Relaxed structures from a DFT study of Ru(CH3C(CH2)CH3)Cl(CO)3 adsorbed on Al-terminated RuAl(100)

They can include metastable forms and reference structures, such as a clean host or a free molecule. Learned potentials proposed many of the starting structures, and made any amorphous part.

A slab (Al72C7ClH8O3Ru55), relaxed in rev-vdW-DF2 with the first 72 atoms held:
146
Lattice="12.6974 0 0 0 12.6974 0 0 0 30" pbc="T T F"
Al 0 0 6
Al 4.233 0 6
Al 8.465 0 6
Al 2.116 2.116 6
Al 6.349 2.116 6
Al 10.581 2.116 6
Al 0 4.233 6
Al 4.233 4.233 6
Al 8.465 4.233 6
Al 2.116 6.349 6
Al 6.349 6.349 6
Al 10.581 6.349 6
Al 0 8.465 6
Al 4.233 8.465 6
Al 8.465 8.465 6
Al 2.116 10.581 6
Al 6.349 10.581 6
Al 10.581 10.581 6
Ru 2.116 0 7.496
Ru 6.349 0 7.496
Ru 10.581 0 7.496
Ru 0 2.116 7.496
Ru 4.233 2.116 7.496
Ru 8.465 2.116 7.496
Ru 2.116 4.233 7.496
Ru 6.349 4.233 7.496
Ru 10.581 4.233 7.496
Ru 0 6.349 7.496
Ru 4.233 6.349 7.496
Ru 8.465 6.349 7.496
Ru 2.116 8.465 7.496
Ru 6.349 8.465 7.496
Ru 10.581 8.465 7.496
Ru 0 10.581 7.496
Ru 4.233 10.581 7.496
Ru 8.465 10.581 7.496
Al 0 0 8.993
Al 4.233 0 8.993
Al 8.465 0 8.993
Al 2.116 2.116 8.993
Al 6.349 2.116 8.993
Al 10.581 2.116 8.993
Al 0 4.233 8.993
Al 4.233 4.233 8.993
Al 8.465 4.233 8.993
Al 2.116 6.349 8.993
Al 6.349 6.349 8.993
Al 10.581 6.349 8.993
Al 0 8.465 8.993
Al 4.233 8.465 8.993
Al 8.465 8.465 8.993
Al 2.116 10.581 8.993
Al 6.349 10.581 8.993
Al 10.581 10.581 8.993
Ru 2.116 0 10.489
Ru 6.349 0 10.489
Ru 10.581 0 10.489
Ru 0 2.116 10.489
Ru 4.233 2.116 10.489
Ru 8.465 2.116 10.489
Ru 2.116 4.233 10.489
Ru 6.349 4.233 10.489
Ru 10.581 4.233 10.489
Ru 0 6.349 10.489
Ru 4.233 6.349 10.489
Ru 8.465 6.349 10.489
Ru 2.116 8.465 10.489
Ru 6.349 8.465 10.489
Ru 10.581 8.465 10.489
Ru 0 10.581 10.489
Ru 4.233 10.581 10.489
Ru 8.465 10.581 10.489
Al 0.013 -0.001 11.96
Al 4.224 0.002 11.968
Al 2.118 2.112 11.958
Al 6.347 2.128 11.965
Al 10.58 2.123 11.956
Al 4.239 4.233 11.96
Al 8.464 4.239 11.972
Al 12.69 4.232 11.957
Al 2.116 6.348 11.951
Al 10.575 6.346 11.96
Al 6.353 6.351 11.973
Al 4.239 8.46 11.958
Al 8.458 8.466 11.971
Al 12.695 8.465 11.952
Al 2.113 10.585 11.956
Al 6.355 10.569 11.968
Al 10.571 10.577 11.959
Al 8.476 12.692 11.963
Ru 6.36 0.004 13.45
Ru 0.005 2.117 13.529
Ru 4.256 2.098 13.506
Ru 8.442 2.114 13.508
Ru 2.115 4.235 13.522
Ru 6.359 4.206 13.547
Ru 10.566 4.234 13.547
Ru 4.227 6.348 13.531
Ru 12.694 6.349 13.532
Ru 2.112 8.461 13.521
Ru 10.579 8.465 13.521
Ru 0.002 10.578 13.534
Ru 4.246 10.595 13.492
Ru 10.579 12.694 13.501
Ru 8.465 6.336 13.558
Ru 6.347 8.489 13.561
Ru 8.433 10.605 13.57
Ru 2.139 12.695 13.554
Al 10.556 2.102 14.748
Al 12.691 0.002 14.767
Al 2.152 2.119 14.765
Al 4.242 4.202 14.765
Al 12.691 4.228 14.775
Al 2.117 6.345 14.778
Al 6.342 6.338 14.77
Al 10.579 6.351 14.787
Al 4.229 8.494 14.767
Al 8.463 8.477 14.785
Al 12.693 8.466 14.777
Al 2.15 10.578 14.767
Al 10.563 10.59 14.763
Al 4.267 0.008 14.931
Al 8.469 0.036 14.89
Al 8.453 4.199 14.888
Al 6.309 10.634 14.941
Al 6.343 2.051 14.958
C 5.513 12.523 16.561
O 6.089 11.358 16.674
O 8.214 3.887 16.935
Cl 8.632 0.224 17.202
C 7.502 3.006 17.344
Ru 6.419 1.473 17.572
C 4.877 2.454 17.578
O 3.928 3.143 17.593
H 6.575 11.854 19.118
C 5.963 0.035 19.332
H 4.883 12.573 19.345
H 8.574 0.45 19.871
C 6.513 1.161 19.937
H 4.589 2.122 20.276
C 7.945 1.159 20.422
H 8.4 2.157 20.36
H 5.995 3.194 20.515
C 5.626 2.166 20.633
H 7.951 0.862 21.486
H 5.622 1.945 21.716

A slab (Al72C7ClH8O3Ru55), relaxed in rev-vdW-DF2 with the first 72 atoms held:
146
Lattice="12.6974 0 0 0 12.6974 0 0 0 30" pbc="T T F"
Al 0 0 6
Al 4.233 0 6
Al 8.465 0 6
Al 2.116 2.116 6
Al 6.349 2.116 6
Al 10.581 2.116 6
Al 0 4.233 6
Al 4.233 4.233 6
Al 8.465 4.233 6
Al 2.116 6.349 6
Al 6.349 6.349 6
Al 10.581 6.349 6
Al 0 8.465 6
Al 4.233 8.465 6
Al 8.465 8.465 6
Al 2.116 10.581 6
Al 6.349 10.581 6
Al 10.581 10.581 6
Ru 2.116 0 7.496
Ru 6.349 0 7.496
Ru 10.581 0 7.496
Ru 0 2.116 7.496
Ru 4.233 2.116 7.496
Ru 8.465 2.116 7.496
Ru 2.116 4.233 7.496
Ru 6.349 4.233 7.496
Ru 10.581 4.233 7.496
Ru 0 6.349 7.496
Ru 4.233 6.349 7.496
Ru 8.465 6.349 7.496
Ru 2.116 8.465 7.496
Ru 6.349 8.465 7.496
Ru 10.581 8.465 7.496
Ru 0 10.581 7.496
Ru 4.233 10.581 7.496
Ru 8.465 10.581 7.496
Al 0 0 8.993
Al 4.233 0 8.993
Al 8.465 0 8.993
Al 2.116 2.116 8.993
Al 6.349 2.116 8.993
Al 10.581 2.116 8.993
Al 0 4.233 8.993
Al 4.233 4.233 8.993
Al 8.465 4.233 8.993
Al 2.116 6.349 8.993
Al 6.349 6.349 8.993
Al 10.581 6.349 8.993
Al 0 8.465 8.993
Al 4.233 8.465 8.993
Al 8.465 8.465 8.993
Al 2.116 10.581 8.993
Al 6.349 10.581 8.993
Al 10.581 10.581 8.993
Ru 2.116 0 10.489
Ru 6.349 0 10.489
Ru 10.581 0 10.489
Ru 0 2.116 10.489
Ru 4.233 2.116 10.489
Ru 8.465 2.116 10.489
Ru 2.116 4.233 10.489
Ru 6.349 4.233 10.489
Ru 10.581 4.233 10.489
Ru 0 6.349 10.489
Ru 4.233 6.349 10.489
Ru 8.465 6.349 10.489
Ru 2.116 8.465 10.489
Ru 6.349 8.465 10.489
Ru 10.581 8.465 10.489
Ru 0 10.581 10.489
Ru 4.233 10.581 10.489
Ru 8.465 10.581 10.489
Al 8.471 0.005 11.96
Al 2.117 2.115 11.967
Al 6.366 2.123 11.963
Al 10.574 2.116 11.971
Al 4.242 4.238 11.969
Al 8.456 4.226 11.97
Al 12.688 4.235 11.964
Al 6.337 6.343 11.967
Al 10.582 6.348 11.958
Al 2.122 6.361 11.966
Al 4.234 8.452 11.963
Al 8.464 8.465 11.953
Al 12.695 8.46 11.956
Al 2.119 10.588 11.96
Al 6.349 10.578 11.953
Al 10.581 10.589 11.959
Al 4.232 12.691 11.952
Al 12.696 12.693 11.956
Ru 2.124 0.019 13.54
Ru 0.008 2.132 13.482
Ru 4.227 2.127 13.484
Ru 10.595 4.22 13.525
Ru 2.111 4.251 13.464
Ru 0.016 6.329 13.525
Ru 8.458 6.352 13.526
Ru 2.117 8.456 13.515
Ru 6.347 8.462 13.526
Ru 10.579 8.468 13.531
Ru 0.001 10.581 13.525
Ru 4.236 10.581 13.535
Ru 8.466 10.581 13.533
Ru 6.356 12.693 13.516
Ru 10.583 0.021 13.55
Ru 8.488 2.114 13.568
Ru 6.324 4.232 13.561
Ru 4.202 6.309 13.576
Al 0.01 0.032 14.753
Al 4.238 0.034 14.763
Al 8.468 0 14.789
Al 6.331 2.111 14.766
Al 8.473 4.237 14.771
Al 6.326 6.346 14.786
Al 10.599 6.329 14.753
Al 0.008 8.446 14.76
Al 4.223 8.445 14.768
Al 8.463 8.462 14.78
Al 2.116 10.574 14.766
Al 6.348 10.579 14.778
Al 10.588 10.594 14.775
Al 2.096 2.148 14.895
Al 10.632 2.134 14.915
Al 0.029 4.216 14.917
Al 4.188 4.174 14.949
Al 2.092 6.351 14.936
C 2.331 3.342 16.538
O 3.503 3.872 16.704
O 11.137 2.366 16.832
C 12.153 3.064 16.961
Cl 2.016 6.447 17.23
Ru 0.753 4.14 17.596
H 10.755 5.142 17.628
H 11.973 6.55 17.62
C 11.646 5.605 18.062
C 1.542 3.428 19.178
C 12.048 5.26 19.34
H 10.759 3.511 19.447
H 0.755 6.904 19.572
O 1.888 2.828 20.11
C 11.301 4.198 20.109
C 0.179 6.197 20.181
H 11.969 3.612 20.756
H 10.567 4.693 20.77
H 0.867 5.656 20.846
H 12.193 6.777 20.826

A slab (Al72C7ClH8O3Ru55), relaxed in rev-vdW-DF2 with the first 72 atoms held:
146
Lattice="12.6974 0 0 0 12.6974 0 0 0 30" pbc="T T F"
Al 0 0 6
Al 4.233 0 6
Al 8.465 0 6
Al 2.116 2.116 6
Al 6.349 2.116 6
Al 10.581 2.116 6
Al 0 4.233 6
Al 4.233 4.233 6
Al 8.465 4.233 6
Al 2.116 6.349 6
Al 6.349 6.349 6
Al 10.581 6.349 6
Al 0 8.465 6
Al 4.233 8.465 6
Al 8.465 8.465 6
Al 2.116 10.581 6
Al 6.349 10.581 6
Al 10.581 10.581 6
Ru 2.116 0 7.496
Ru 6.349 0 7.496
Ru 10.581 0 7.496
Ru 0 2.116 7.496
Ru 4.233 2.116 7.496
Ru 8.465 2.116 7.496
Ru 2.116 4.233 7.496
Ru 6.349 4.233 7.496
Ru 10.581 4.233 7.496
Ru 0 6.349 7.496
Ru 4.233 6.349 7.496
Ru 8.465 6.349 7.496
Ru 2.116 8.465 7.496
Ru 6.349 8.465 7.496
Ru 10.581 8.465 7.496
Ru 0 10.581 7.496
Ru 4.233 10.581 7.496
Ru 8.465 10.581 7.496
Al 0 0 8.993
Al 4.233 0 8.993
Al 8.465 0 8.993
Al 2.116 2.116 8.993
Al 6.349 2.116 8.993
Al 10.581 2.116 8.993
Al 0 4.233 8.993
Al 4.233 4.233 8.993
Al 8.465 4.233 8.993
Al 2.116 6.349 8.993
Al 6.349 6.349 8.993
Al 10.581 6.349 8.993
Al 0 8.465 8.993
Al 4.233 8.465 8.993
Al 8.465 8.465 8.993
Al 2.116 10.581 8.993
Al 6.349 10.581 8.993
Al 10.581 10.581 8.993
Ru 2.116 0 10.489
Ru 6.349 0 10.489
Ru 10.581 0 10.489
Ru 0 2.116 10.489
Ru 4.233 2.116 10.489
Ru 8.465 2.116 10.489
Ru 2.116 4.233 10.489
Ru 6.349 4.233 10.489
Ru 10.581 4.233 10.489
Ru 0 6.349 10.489
Ru 4.233 6.349 10.489
Ru 8.465 6.349 10.489
Ru 2.116 8.465 10.489
Ru 6.349 8.465 10.489
Ru 10.581 8.465 10.489
Ru 0 10.581 10.489
Ru 4.233 10.581 10.489
Ru 8.465 10.581 10.489
Al 4.221 0.008 11.963
Al 8.473 -0.001 11.965
Al 12.689 0.003 11.957
Al 2.129 2.12 11.961
Al 6.342 2.131 11.968
Al 10.584 2.116 11.954
Al 0.003 4.232 11.952
Al 4.24 4.228 11.972
Al 8.458 4.245 11.964
Al 6.35 6.344 11.977
Al 2.121 6.351 11.958
Al 10.577 6.353 11.957
Al 0 8.464 11.958
Al 4.236 8.457 11.97
Al 8.461 8.458 11.971
Al 2.116 10.576 11.952
Al 6.349 10.568 11.962
Al 10.582 10.581 11.954
Ru 6.338 -0.001 13.445
Ru 2.121 0.003 13.506
Ru 10.565 0.007 13.538
Ru -0.001 2.12 13.535
Ru 8.451 2.104 13.496
Ru 2.12 4.23 13.522
Ru 10.585 4.238 13.517
Ru 0.002 6.348 13.528
Ru 2.126 8.463 13.543
Ru 6.35 8.487 13.55
Ru 10.569 8.465 13.542
Ru 4.244 10.583 13.498
Ru 8.447 10.587 13.489
Ru 12.696 10.582 13.519
Ru 4.269 2.089 13.582
Ru 6.351 4.204 13.565
Ru 4.231 6.358 13.551
Ru 8.469 6.366 13.56
Al 2.136 10.592 14.748
Al 10.552 10.59 14.749
Al 2.134 2.107 14.767
Al 10.549 2.12 14.765
Al 0.004 4.233 14.776
Al 4.234 4.22 14.787
Al 8.47 4.212 14.769
Al 2.118 6.346 14.783
Al 6.35 6.358 14.773
Al 10.584 6.351 14.784
Al -0.001 8.472 14.771
Al 0.008 12.694 14.764
Al 4.245 8.496 14.863
Al 8.454 8.514 14.874
Al 6.343 10.646 14.9
Al 4.23 12.654 14.899
Al 8.444 12.669 14.903
Al 6.396 2.05 14.953
C 7.209 0.122 16.524
O 6.632 1.278 16.682
O 4.413 8.798 16.964
O 8.385 9.002 16.962
C 7.669 9.942 17.208
Cl 4.114 12.431 17.229
C 5.147 9.647 17.379
Ru 6.334 11.114 17.523
H 6.29 0.725 19.116
H 7.994 0.001 19.191
C 6.917 12.543 19.272
C 6.415 11.406 19.891
H 8.351 10.427 20.024
H 4.35 12.097 19.967
H 6.967 9.357 20.373
H 4.574 10.395 20.454
C 7.354 10.379 20.48
C 5.022 11.397 20.478
H 5.088 11.703 21.538
H 7.462 10.575 21.563

A slab (Al72C7ClH8O3Ru55), relaxed in rev-vdW-DF2 with the first 72 atoms held:
146
Lattice="12.6974 0 0 0 12.6974 0 0 0 30" pbc="T T F"
Al 0 0 6
Al 4.233 0 6
Al 8.465 0 6
Al 2.116 2.116 6
Al 6.349 2.116 6
Al 10.581 2.116 6
Al 0 4.233 6
Al 4.233 4.233 6
Al 8.465 4.233 6
Al 2.116 6.349 6
Al 6.349 6.349 6
Al 10.581 6.349 6
Al 0 8.465 6
Al 4.233 8.465 6
Al 8.465 8.465 6
Al 2.116 10.581 6
Al 6.349 10.581 6
Al 10.581 10.581 6
Ru 2.116 0 7.496
Ru 6.349 0 7.496
Ru 10.581 0 7.496
Ru 0 2.116 7.496
Ru 4.233 2.116 7.496
Ru 8.465 2.116 7.496
Ru 2.116 4.233 7.496
Ru 6.349 4.233 7.496
Ru 10.581 4.233 7.496
Ru 0 6.349 7.496
Ru 4.233 6.349 7.496
Ru 8.465 6.349 7.496
Ru 2.116 8.465 7.496
Ru 6.349 8.465 7.496
Ru 10.581 8.465 7.496
Ru 0 10.581 7.496
Ru 4.233 10.581 7.496
Ru 8.465 10.581 7.496
Al 0 0 8.993
Al 4.233 0 8.993
Al 8.465 0 8.993
Al 2.116 2.116 8.993
Al 6.349 2.116 8.993
Al 10.581 2.116 8.993
Al 0 4.233 8.993
Al 4.233 4.233 8.993
Al 8.465 4.233 8.993
Al 2.116 6.349 8.993
Al 6.349 6.349 8.993
Al 10.581 6.349 8.993
Al 0 8.465 8.993
Al 4.233 8.465 8.993
Al 8.465 8.465 8.993
Al 2.116 10.581 8.993
Al 6.349 10.581 8.993
Al 10.581 10.581 8.993
Ru 2.116 0 10.489
Ru 6.349 0 10.489
Ru 10.581 0 10.489
Ru 0 2.116 10.489
Ru 4.233 2.116 10.489
Ru 8.465 2.116 10.489
Ru 2.116 4.233 10.489
Ru 6.349 4.233 10.489
Ru 10.581 4.233 10.489
Ru 0 6.349 10.489
Ru 4.233 6.349 10.489
Ru 8.465 6.349 10.489
Ru 2.116 8.465 10.489
Ru 6.349 8.465 10.489
Ru 10.581 8.465 10.489
Ru 0 10.581 10.489
Ru 4.233 10.581 10.489
Ru 8.465 10.581 10.489
Al 4.232 0.002 11.952
Al 8.465 0.007 11.957
Al 2.12 2.126 11.959
Al 6.352 2.122 11.96
Al 10.575 2.117 11.956
Al 0.005 4.22 11.963
Al 4.231 4.239 11.971
Al 8.459 4.234 11.972
Al 2.13 6.343 11.967
Al 6.347 6.345 11.973
Al 10.568 6.351 11.964
Al 4.237 8.459 11.958
Al 8.465 8.459 11.96
Al 12.695 8.475 11.968
Al 2.112 10.585 11.956
Al 6.349 10.582 11.951
Al 10.585 10.579 11.958
Al 0.001 12.685 11.96
Ru 12.693 6.337 13.445
Ru 6.348 0.003 13.532
Ru 0.003 2.118 13.503
Ru 4.232 2.119 13.521
Ru 8.464 2.131 13.547
Ru 10.586 4.254 13.508
Ru 8.492 6.338 13.548
Ru 10.6 8.443 13.506
Ru 2.1 8.452 13.493
Ru 6.35 8.47 13.532
Ru 4.236 10.585 13.52
Ru 8.463 10.582 13.523
Ru 2.119 12.695 13.534
Ru 10.58 12.693 13.528
Ru 6.361 4.233 13.559
Ru 2.09 4.263 13.57
Ru 4.209 6.351 13.56
Ru 0.002 10.56 13.554
Al 10.595 2.14 14.748
Al 4.231 0.004 14.777
Al 8.47 0.006 14.775
Al 12.695 0.006 14.767
Al 2.108 2.133 14.764
Al 6.347 2.119 14.786
Al 4.219 4.234 14.784
Al 6.359 6.355 14.771
Al 4.203 8.469 14.767
Al 8.495 8.456 14.766
Al 2.119 10.548 14.769
Al 10.578 10.547 14.765
Al 6.352 10.581 14.778
Al 8.5 4.245 14.885
Al 12.661 4.224 14.899
Al 2.064 6.386 14.93
Al 12.688 8.433 14.936
Al 10.647 6.355 14.95
C 0.162 7.187 16.573
O 1.324 6.596 16.651
O 8.821 4.477 16.93
Cl 12.475 4.055 17.22
C 9.704 5.176 17.351
Ru 11.232 6.272 17.566
C 10.231 7.801 17.57
O 9.525 8.738 17.592
H 1.995 6.573 18.846
H 0.653 8.814 18.884
H 1.206 5.086 19.424
C 1.296 6.167 19.589
C 12.664 6.865 19.553
H 11.738 8.833 19.649
C 0.034 8.367 19.677
C 11.495 6.172 19.842
H 11.545 5.106 20.073
H 10.618 6.699 20.221
H 1.74 6.328 20.589
H 0.508 8.626 20.641
